Relaxed crystal structures

Fe13Ge3 (Pm-3m), relaxed in OFR2:
{"group": "Pm-3m", "cell": {"a": 5.668}, "sites": [["Fe", "1a", 0, 0, 0], ["Fe", "1b", 0.5, 0.5, 0.5], ["Fe", "3c", 0, 0.5, 0.5], ["Fe", "8g", 0.2534, 0.2534, 0.2534], ["Ge", "3d", 0.5, 0, 0]]}
